Relaxed crystal structures

HgBO2 (C2), relaxed in HSE06:
{"group": "C2", "cell": {"a": 11.23, "b": 4.374, "c": 6.089, "beta": 106.78}, "sites": [["Hg", "4c", 0.1074, 0, 0.4673], ["B", "4c", 0.2488, 0.4746, 0.8907], ["O", "4c", 0.2414, 0.6618, 0.0682], ["O", "4c", 0.2436, 0.5721, 0.6789]]}

NaAuO2 (Pmna), relaxed in HSE06:
{"group": "Pmna", "cell": {"a": 5.517, "b": 5.67, "c": 3.477}, "sites": [["Na", "2a", 0, 0, 0], ["Au", "2d", 0, 0.5, 0], ["O", "4g", 0.25, 0.296, 0.25]]}
